Relaxed structures: Y3ScO6

Biaxial strain was applied to Y3ScO6 in the (10-10) plane. Positive strain is tensile. The atoms and the rest of the lattice relaxed, so that the only stress is the imposed one.

Y3ScO6 (R-3), +0.75% biaxial strain in the (10-10) plane, relaxed in HSE06 (VASP):
{"group": "P-1", "cell": {"a": 6.539, "b": 6.586, "c": 6.587, "alpha": 92.19, "beta": 91.46, "gamma": 91.44}, "sites": [["O", "2i", 0.0374, 0.9058, 0.6937], ["O", "2i", 0.0919, 0.3057, 0.9622], ["O", "2i", 0.1936, 0.5858, 0.4313], ["O", "2i", 0.3071, 0.9644, 0.0941], ["O", "2i", 0.4139, 0.5681, 0.8073], ["O", "2i", 0.4307, 0.1939, 0.5854], ["Sc", "1a", 0, 0, 0], ["Sc", "1h", 0.5, 0.5, 0.5], ["Y", "2i", 0.06, 0.5671, 0.7522], ["Y", "2i", 0.2476, 0.94, 0.4324], ["Y", "2i", 0.4324, 0.2479, 0.9401]]}

Y3ScO6 (R-3), +0.75% biaxial strain in the (10-10) plane, relaxed in PBEsol (VASP):
{"group": "P-1", "cell": {"a": 6.513, "b": 6.561, "c": 6.562, "alpha": 92.28, "beta": 91.53, "gamma": 91.51}, "sites": [["O", "2i", 0.0374, 0.9061, 0.6935], ["O", "2i", 0.0913, 0.3058, 0.9619], ["O", "2i", 0.1937, 0.5865, 0.4311], ["O", "2i", 0.3073, 0.9645, 0.0938], ["O", "2i", 0.4135, 0.5683, 0.8072], ["O", "2i", 0.4304, 0.1941, 0.586], ["Sc", "1a", 0, 0, 0], ["Sc", "1h", 0.5, 0.5, 0.5], ["Y", "2i", 0.0603, 0.5675, 0.7524], ["Y", "2i", 0.2474, 0.9396, 0.4319], ["Y", "2i", 0.4319, 0.2477, 0.9397]]}

Y3ScO6 (R-3), +0.75% biaxial strain in the (10-10) plane, relaxed in r2SCAN (VASP):
{"group": "P-1", "cell": {"a": 6.554, "b": 6.603, "c": 6.604, "alpha": 92.28, "beta": 91.53, "gamma": 91.51}, "sites": [["O", "2i", 0.0377, 0.9061, 0.6938], ["O", "2i", 0.0914, 0.3056, 0.9617], ["O", "2i", 0.1939, 0.5858, 0.4306], ["O", "2i", 0.307, 0.9641, 0.0938], ["O", "2i", 0.4141, 0.5687, 0.807], ["O", "2i", 0.4299, 0.1943, 0.5854], ["Sc", "1a", 0, 0, 0], ["Sc", "1h", 0.5, 0.5, 0.5], ["Y", "2i", 0.0603, 0.5674, 0.7524], ["Y", "2i", 0.2474, 0.9396, 0.432], ["Y", "2i", 0.432, 0.2477, 0.9397]]}

Y3ScO6 (R-3), +1.5% biaxial strain in the (10-10) plane, relaxed in HSE06 (VASP):
{"group": "P-1", "cell": {"a": 6.527, "b": 6.621, "c": 6.624, "alpha": 92.44, "beta": 90.99, "gamma": 90.94}, "sites": [["O", "2i", 0.0377, 0.905, 0.6938], ["O", "2i", 0.0907, 0.305, 0.9618], ["O", "2i", 0.1937, 0.586, 0.4315], ["O", "2i", 0.3077, 0.9657, 0.0949], ["O", "2i", 0.4134, 0.5673, 0.808], ["O", "2i", 0.4303, 0.1944, 0.5854], ["Sc", "1a", 0, 0, 0], ["Sc", "1h", 0.5, 0.5, 0.5], ["Y", "2i", 0.0593, 0.5663, 0.7517], ["Y", "2i", 0.248, 0.9407, 0.4327], ["Y", "2i", 0.4327, 0.2485, 0.941]]}

Y3ScO6 (R-3), +1.5% biaxial strain in the (10-10) plane, relaxed in PBEsol (VASP):
{"group": "P-1", "cell": {"a": 6.5, "b": 6.595, "c": 6.598, "alpha": 92.53, "beta": 91.05, "gamma": 91.0}, "sites": [["O", "2i", 0.0377, 0.9052, 0.6937], ["O", "2i", 0.09, 0.305, 0.9613], ["O", "2i", 0.1938, 0.5868, 0.4313], ["O", "2i", 0.3079, 0.966, 0.0947], ["O", "2i", 0.413, 0.5675, 0.8079], ["O", "2i", 0.4298, 0.1946, 0.586], ["Sc", "1a", 0, 0, 0], ["Sc", "1h", 0.5, 0.5, 0.5], ["Y", "2i", 0.0596, 0.5666, 0.7519], ["Y", "2i", 0.2478, 0.9404, 0.4323], ["Y", "2i", 0.4322, 0.2484, 0.9406]]}

Y3ScO6 (R-3), +1.5% biaxial strain in the (10-10) plane, relaxed in r2SCAN (VASP):
{"group": "P-1", "cell": {"a": 6.542, "b": 6.637, "c": 6.64, "alpha": 92.52, "beta": 91.05, "gamma": 91.01}, "sites": [["O", "2i", 0.038, 0.9053, 0.694], ["O", "2i", 0.0902, 0.3048, 0.9613], ["O", "2i", 0.1939, 0.5861, 0.4308], ["O", "2i", 0.3076, 0.9656, 0.0947], ["O", "2i", 0.4135, 0.568, 0.8077], ["O", "2i", 0.4295, 0.1947, 0.5853], ["Sc", "1a", 0, 0, 0], ["Sc", "1h", 0.5, 0.5, 0.5], ["Y", "2i", 0.0595, 0.5666, 0.7519], ["Y", "2i", 0.2477, 0.9404, 0.4323], ["Y", "2i", 0.4323, 0.2483, 0.9407]]}

Y3ScO6 (R-3), +2.25% biaxial strain in the (10-10) plane, relaxed in HSE06 (VASP):
{"group": "P-1", "cell": {"a": 6.516, "b": 6.656, "c": 6.661, "alpha": 92.67, "beta": 90.54, "gamma": 90.45}, "sites": [["O", "2i", 0.0381, 0.9043, 0.694], ["O", "2i", 0.0897, 0.3042, 0.9616], ["O", "2i", 0.1937, 0.586, 0.4317], ["O", "2i", 0.3082, 0.9668, 0.0957], ["O", "2i", 0.4128, 0.5665, 0.8086], ["O", "2i", 0.43, 0.1948, 0.5852], ["Sc", "1a", 0, 0, 0], ["Sc", "1h", 0.5, 0.5, 0.5], ["Y", "2i", 0.0587, 0.5656, 0.7513], ["Y", "2i", 0.2484, 0.9415, 0.433], ["Y", "2i", 0.4329, 0.2492, 0.9419]]}

Y3ScO6 (R-3), +2.25% biaxial strain in the (10-10) plane, relaxed in PBEsol (VASP):
{"group": "P-1", "cell": {"a": 6.488, "b": 6.629, "c": 6.634, "alpha": 92.78, "beta": 90.59, "gamma": 90.5}, "sites": [["O", "2i", 0.0381, 0.9044, 0.6939], ["O", "2i", 0.0889, 0.3043, 0.961], ["O", "2i", 0.1938, 0.587, 0.4315], ["O", "2i", 0.3085, 0.9673, 0.0956], ["O", "2i", 0.4124, 0.5668, 0.8085], ["O", "2i", 0.4294, 0.195, 0.586], ["Sc", "1a", 0, 0, 0], ["Sc", "1h", 0.5, 0.5, 0.5], ["Y", "2i", 0.0589, 0.5658, 0.7514], ["Y", "2i", 0.2482, 0.9412, 0.4326], ["Y", "2i", 0.4325, 0.249, 0.9415]]}

Y3ScO6 (R-3), +2.25% biaxial strain in the (10-10) plane, relaxed in r2SCAN (VASP):
{"group": "P-1", "cell": {"a": 6.531, "b": 6.672, "c": 6.677, "alpha": 92.76, "beta": 90.6, "gamma": 90.5}, "sites": [["O", "2i", 0.0384, 0.9045, 0.6941], ["O", "2i", 0.0891, 0.3041, 0.9611], ["O", "2i", 0.194, 0.5862, 0.431], ["O", "2i", 0.3082, 0.9668, 0.0955], ["O", "2i", 0.4129, 0.5672, 0.8084], ["O", "2i", 0.4291, 0.1952, 0.5853], ["Sc", "1a", 0, 0, 0], ["Sc", "1h", 0.5, 0.5, 0.5], ["Y", "2i", 0.0589, 0.5658, 0.7514], ["Y", "2i", 0.2481, 0.9412, 0.4327], ["Y", "2i", 0.4326, 0.249, 0.9416]]}

Y3ScO6 (R-3), +2.25% biaxial strain in the (10-10) plane, other dimensions held, relaxed in HSE06 (VASP):
{"group": "P-1", "cell": {"a": 6.598, "b": 6.674, "c": 6.674, "alpha": 92.39, "beta": 91.1, "gamma": 91.1}, "sites": [["O", "2i", 0.0372, 0.905, 0.6938], ["O", "2i", 0.0919, 0.305, 0.9627], ["O", "2i", 0.1934, 0.585, 0.4332], ["O", "2i", 0.3071, 0.9651, 0.0948], ["O", "2i", 0.4137, 0.5657, 0.8081], ["O", "2i", 0.4326, 0.1937, 0.585], ["Sc", "1a", 0, 0, 0], ["Sc", "1h", 0.5, 0.5, 0.5], ["Y", "2i", 0.0594, 0.5664, 0.7518], ["Y", "2i", 0.2481, 0.9408, 0.4329], ["Y", "2i", 0.4328, 0.2484, 0.9411]]}

Y3ScO6 (R-3), +2.25% biaxial strain in the (10-10) plane, other dimensions held, relaxed in PBEsol (VASP):
{"group": "P-1", "cell": {"a": 6.572, "b": 6.648, "c": 6.648, "alpha": 92.48, "beta": 91.19, "gamma": 91.19}, "sites": [["O", "2i", 0.0371, 0.9051, 0.6937], ["O", "2i", 0.0914, 0.3051, 0.9623], ["O", "2i", 0.1935, 0.5859, 0.4329], ["O", "2i", 0.3073, 0.9653, 0.0946], ["O", "2i", 0.4132, 0.566, 0.808], ["O", "2i", 0.4321, 0.1938, 0.5858], ["Sc", "1a", 0, 0, 0], ["Sc", "1h", 0.5, 0.5, 0.5], ["Y", "2i", 0.0597, 0.5667, 0.752], ["Y", "2i", 0.2478, 0.9404, 0.4325], ["Y", "2i", 0.4324, 0.2482, 0.9407]]}

Y3ScO6 (R-3), +2.25% biaxial strain in the (10-10) plane, other dimensions held, relaxed in r2SCAN (VASP):
{"group": "P-1", "cell": {"a": 6.614, "b": 6.691, "c": 6.691, "alpha": 92.47, "beta": 91.18, "gamma": 91.18}, "sites": [["O", "2i", 0.0375, 0.9052, 0.6939], ["O", "2i", 0.0914, 0.3049, 0.9622], ["O", "2i", 0.1937, 0.5852, 0.4325], ["O", "2i", 0.3071, 0.965, 0.0946], ["O", "2i", 0.4138, 0.5664, 0.8079], ["O", "2i", 0.4318, 0.194, 0.5851], ["Sc", "1a", 0, 0, 0], ["Sc", "1h", 0.5, 0.5, 0.5], ["Y", "2i", 0.0596, 0.5666, 0.752], ["Y", "2i", 0.2478, 0.9405, 0.4326], ["Y", "2i", 0.4325, 0.2482, 0.9408]]}
